Relaxed structures from a DFT study of an O vacancy holding one H in amorphous In-Ga oxide (In:Ga = 1:1)

They can include metastable forms and reference structures, such as a clean host or a free molecule. Learned potentials proposed many of the starting structures, and made any amorphous part.

A periodic cell (Ga36HIn36O107, charge +1), relaxed in r2SCAN:
180
Lattice="13.2311 0 0 0 13.2311 0 0 0 13.2311" pbc="T T T"
O 5.064 1.361 0.008
In 3.046 0.786 0.136
Ga 0.863 3.46 0.085
O 6.764 3.847 0.214
O 6.882 6.694 0.221
O 3.122 11.812 0.171
In 11.251 1.083 0.327
O 9.136 5.098 0.343
In 4.802 10.663 0.518
O 4.327 8.608 0.819
In 10.988 4.321 0.872
O 12.587 5.532 0.918
O 12.776 2.577 1.044
O 1.913 4.646 0.976
O 9.281 11.774 1.122
O 4.608 5.706 1.216
Ga 0.279 9.128 1.216
O 1.831 7.62 1.291
Ga 7.665 5.135 1.428
O 6.291 11.667 1.489
O 11.883 10.114 1.621
O 12.271 13.057 1.56
In 6.014 2.463 1.656
O 1.979 0.786 1.916
O 9.761 1.312 1.929
Ga 3.414 4.598 2.046
In 5.644 7.428 1.973
In 7.865 10.362 2.013
O 4.082 2.923 2.329
Ga 3.003 8.836 2.308
O 1.55 9.993 2.281
In 0.762 6.03 2.395
O 4.214 0.085 2.586
Ga 9.357 12.859 2.615
Ga 11.093 8.7 2.748
O 9.321 9.129 2.691
O 4.029 10.438 2.695
In 2.445 11.925 2.657
In 0.117 1.191 2.801
O 7.219 3.857 2.795
O 7.213 6.356 2.803
O 12.919 7.952 2.755
Ga 12.108 11.572 2.754
O 10.389 4.077 2.864
Ga 5.941 12.731 2.972
O 6.699 1.209 3.19
O 6.639 8.987 3.214
Ga 3.267 1.563 3.334
Ga 10.278 2.347 3.393
O 10.385 6.952 3.354
O 2.495 5.311 3.46
O 7.91 12.066 3.541
O 4.05 7.832 3.582
O 0.443 12.205 3.584
O 10.667 12.265 3.791
O 1.608 2.216 4.031
O 12.862 5.328 4.033
Ga 11.03 5.408 4.035
In 8.491 7.692 3.987
O 11.86 1.782 4.183
Ga 6.684 5.002 4.193
O 11.81 9.846 4.182
In 5.105 9.815 4.406
Ga 0.054 8.624 4.485
O 9.226 1.565 4.699
O 4.886 5.056 4.695
Ga 3.432 6.361 4.66
O 5.495 11.971 4.683
Ga 7.398 1.823 4.838
O 2.647 12.363 4.827
O 1.536 7.236 4.904
O 4.21 1.563 5.037
O 7.769 6.103 5.253
O 1.145 9.806 5.346
Ga 1.021 11.64 5.399
In 10.912 0.329 5.505
O 6.89 3.479 5.55
Ga 0.208 6.04 5.649
In 7.491 11.979 5.621
Ga 4.171 12.994 5.598
Ga 1.418 2.779 5.727
O 10.575 4.788 5.696
O 9.292 8.789 5.676
O 12.292 7.637 5.792
In 10.796 10.29 5.891
In 4.73 3.389 6.044
O 3.954 9.683 6.137
O 12.577 12.292 6.073
O 6.935 0.665 6.213
O 6.799 10.091 6.194
O 0.185 4.05 6.356
In 8.623 4.747 6.521
O 3.553 6.754 6.502
O 9.508 11.967 6.486
In 2.282 8.486 6.572
O 2.748 3.593 6.747
O 1.434 1.369 6.997
In 11.486 3.367 6.994
Ga 8.085 8.899 7.002
O 11.743 1.302 7.238
O 9.439 2.992 7.321
Ga 0.061 0.195 7.426
O 0.584 6.499 7.443
O 1.448 11.64 7.41
O 4.454 12.775 7.411
Ga 12.593 7.986 7.635
In 5.303 9.435 7.629
O 11.887 9.854 7.622
O 6.744 7.946 7.775
O 4.681 2.485 8.052
In 6.068 0.793 8.195
Ga 2.798 2.121 8.204
Ga 3.947 6.267 8.241
O 8.75 5.814 8.264
O 1.04 8.976 8.251
Ga 9.006 11.704 8.344
In 0.896 4.679 8.36
O 8.872 9.815 8.38
O 5.547 5.348 8.481
Ga 0.089 10.753 8.531
O 7.282 12.25 8.591
O 3.965 8.066 8.817
In 3.029 12.046 8.763
O 12.052 4.336 8.854
O 7.098 2.546 8.961
Ga 8.925 2.59 8.995
O 11.407 7.577 8.976
O 13.022 12.567 9.055
O 2.671 5.39 9.188
In 7.183 6.65 9.366
O 4.938 10.469 9.434
O 10.416 11.581 9.445
O 2.602 0.71 9.472
O 1.668 2.995 9.492
Ga 5.835 3.804 9.453
O 9.479 0.945 9.634
In 10.313 5.93 9.62
In 10.537 9.399 9.64
In 11.398 0.058 10.09
O 9.652 3.775 10.201
O 5.513 0.354 10.31
In 1.544 8.842 10.308
O 12.737 9.788 10.262
O 2.054 10.958 10.257
Ga 4.673 8.8 10.4
O 8.983 7.518 10.479
In 6.321 11.685 10.462
Ga 1.323 1.389 10.718
O 12.668 1.625 10.75
O 7.003 4.93 10.777
O 6.196 7.922 10.831
O 4.846 3.24 10.931
In 11.805 3.539 10.865
In 2.683 4.223 10.978
Ga 8.77 0.486 11.304
O 1.319 7.134 11.404
O 11.193 5.517 11.455
O 8.072 12.029 11.495
Ga 5.739 1.69 11.563
O 3.31 8.958 11.561
O 0.459 4.37 11.718
O 3.817 5.782 11.72
O 7.63 1.822 11.808
O 10.456 10.039 11.779
O 1.486 0.06 12.015
In 8.527 3.786 11.999
H 5.531 10.799 11.998
Ga 1.832 11.508 12.04
O 10.414 13.172 12.03
Ga 12.243 9.803 12.102
In 7.91 7.954 12.164
O 2.177 2.491 12.251
In 12.848 6.396 12.258
In 5.629 5.274 12.42
O 10.555 2.874 12.619
Ga 9.203 11.072 12.657
In 2.962 7.28 12.816
O 0.611 10.394 12.813
O 12.428 8.257 13.096
O 7.952 9.712 13.163

A periodic cell (Ga36HIn36O107, charge +1), relaxed in HSE06:
180
Lattice="13.2311 0 0 0 13.2311 0 0 0 13.2311" pbc="T T T"
O 5.045 1.371 0.01
In 3.04 0.779 0.122
Ga 0.868 3.464 0.083
O 3.148 11.814 0.131
O 6.745 3.83 0.215
In 11.261 1.115 0.324
O 9.103 5.089 0.347
O 6.853 6.672 0.25
In 4.791 10.646 0.517
O 4.322 8.588 0.821
In 10.967 4.369 0.864
O 12.572 5.558 0.916
O 12.796 2.566 1.034
O 1.883 4.614 1.044
O 9.271 11.746 1.102
Ga 0.258 9.138 1.221
O 4.652 5.644 1.288
O 1.827 7.6 1.285
Ga 7.628 5.135 1.431
O 6.283 11.621 1.5
O 12.279 13.074 1.537
In 5.993 2.47 1.666
O 11.876 10.112 1.653
O 1.996 0.765 1.908
O 9.757 1.3 1.906
In 5.616 7.402 2.001
In 7.866 10.338 2.008
Ga 3.401 4.586 2.082
O 1.563 9.996 2.227
Ga 2.992 8.821 2.295
O 4.075 2.911 2.359
In 0.754 6.027 2.4
O 4.214 0.059 2.599
Ga 9.356 12.844 2.581
O 9.309 9.128 2.737
O 4.013 10.422 2.688
Ga 12.116 11.601 2.724
In 2.449 11.914 2.66
In 0.135 1.198 2.768
O 7.196 3.86 2.791
O 7.206 6.355 2.821
O 12.92 7.963 2.767
Ga 11.085 8.71 2.782
O 10.409 4.068 2.852
Ga 5.946 12.719 2.961
O 6.695 1.201 3.176
O 6.622 8.976 3.213
Ga 3.27 1.538 3.34
Ga 10.28 2.333 3.365
O 10.38 6.95 3.368
O 2.486 5.325 3.484
O 7.915 12.062 3.522
O 4.029 7.827 3.585
O 0.454 12.196 3.56
O 10.672 12.271 3.751
O 1.612 2.188 4.036
Ga 11.027 5.4 4.033
O 12.856 5.352 4.044
In 8.484 7.67 3.997
O 11.863 1.757 4.128
Ga 6.676 4.985 4.202
O 11.786 9.83 4.22
In 5.096 9.811 4.382
Ga 0.038 8.62 4.505
O 9.235 1.566 4.683
O 4.885 5.052 4.725
Ga 3.433 6.357 4.681
O 5.505 11.949 4.671
Ga 7.405 1.805 4.829
O 2.654 12.352 4.824
O 1.517 7.24 4.94
O 4.215 1.537 5.038
O 7.768 6.078 5.255
O 1.157 9.816 5.306
Ga 1.022 11.646 5.384
In 10.931 0.315 5.453
O 6.882 3.454 5.537
In 7.5 11.966 5.592
Ga 4.184 12.972 5.593
Ga 1.418 2.777 5.723
O 10.575 4.783 5.694
Ga 0.195 6.042 5.668
O 9.26 8.742 5.707
O 12.287 7.648 5.819
In 10.751 10.221 5.909
In 4.735 3.357 6.028
O 3.986 9.66 6.123
O 12.614 12.334 6.056
O 6.943 0.639 6.2
O 6.817 10.111 6.239
O 0.188 4.039 6.36
In 8.636 4.763 6.532
O 3.532 6.768 6.518
In 2.288 8.518 6.539
O 9.514 11.938 6.453
O 2.761 3.576 6.73
O 1.431 1.376 7
In 11.478 3.384 7.005
Ga 8.076 8.906 7.044
O 11.717 1.324 7.174
O 9.437 3.03 7.349
Ga 0.028 0.246 7.404
O 1.47 11.597 7.401
O 4.462 12.754 7.411
O 0.518 6.462 7.47
In 5.304 9.443 7.633
O 11.895 9.87 7.616
Ga 12.591 7.975 7.659
O 6.742 7.969 7.832
O 4.688 2.466 8.026
In 6.077 0.792 8.191
Ga 2.805 2.141 8.191
O 1.042 8.955 8.215
O 8.735 5.809 8.28
Ga 3.928 6.283 8.255
Ga 9.013 11.726 8.316
In 0.882 4.669 8.375
O 8.913 9.836 8.382
O 5.519 5.356 8.52
Ga 0.106 10.777 8.495
O 7.314 12.292 8.617
In 2.995 12.098 8.739
O 3.953 8.084 8.833
O 12.056 4.307 8.861
O 7.092 2.548 8.965
Ga 8.918 2.622 9.019
O 11.368 7.618 8.987
O 13.025 12.598 9.018
O 2.651 5.407 9.202
In 7.16 6.624 9.387
O 10.435 11.644 9.402
O 2.604 0.74 9.461
O 1.683 3.01 9.485
Ga 5.834 3.803 9.47
O 5.038 10.434 9.457
In 10.613 9.495 9.593
O 9.505 0.992 9.656
In 10.272 5.975 9.656
In 11.416 0.095 10.087
O 9.635 3.806 10.233
In 1.593 8.855 10.247
O 12.785 9.822 10.225
O 2.101 10.966 10.234
O 5.525 0.351 10.316
Ga 4.702 8.806 10.405
O 8.9 7.427 10.522
In 6.348 11.702 10.473
Ga 1.329 1.411 10.716
O 12.68 1.659 10.73
O 6.963 4.901 10.803
O 4.823 3.219 10.916
In 11.799 3.567 10.873
O 6.15 7.842 10.88
In 2.685 4.217 10.972
Ga 8.791 0.488 11.307
O 11.224 5.549 11.437
O 1.299 7.193 11.386
O 3.318 8.97 11.542
O 8.105 12.024 11.495
Ga 5.736 1.688 11.569
O 0.467 4.391 11.731
O 10.5 10.073 11.727
O 7.631 1.811 11.81
O 3.763 5.737 11.828
O 1.517 0.064 11.986
In 8.502 3.778 12.012
H 5.572 10.77 12.012
Ga 1.85 11.511 12.017
O 10.449 13.221 12.019
Ga 12.282 9.812 12.062
O 2.17 2.497 12.248
In 7.862 7.913 12.183
In 12.863 6.414 12.261
In 5.605 5.268 12.448
O 10.574 2.912 12.632
Ga 9.211 11.031 12.644
In 2.927 7.326 12.787
O 0.604 10.439 12.802
O 12.447 8.283 13.079
O 8.002 9.662 13.167
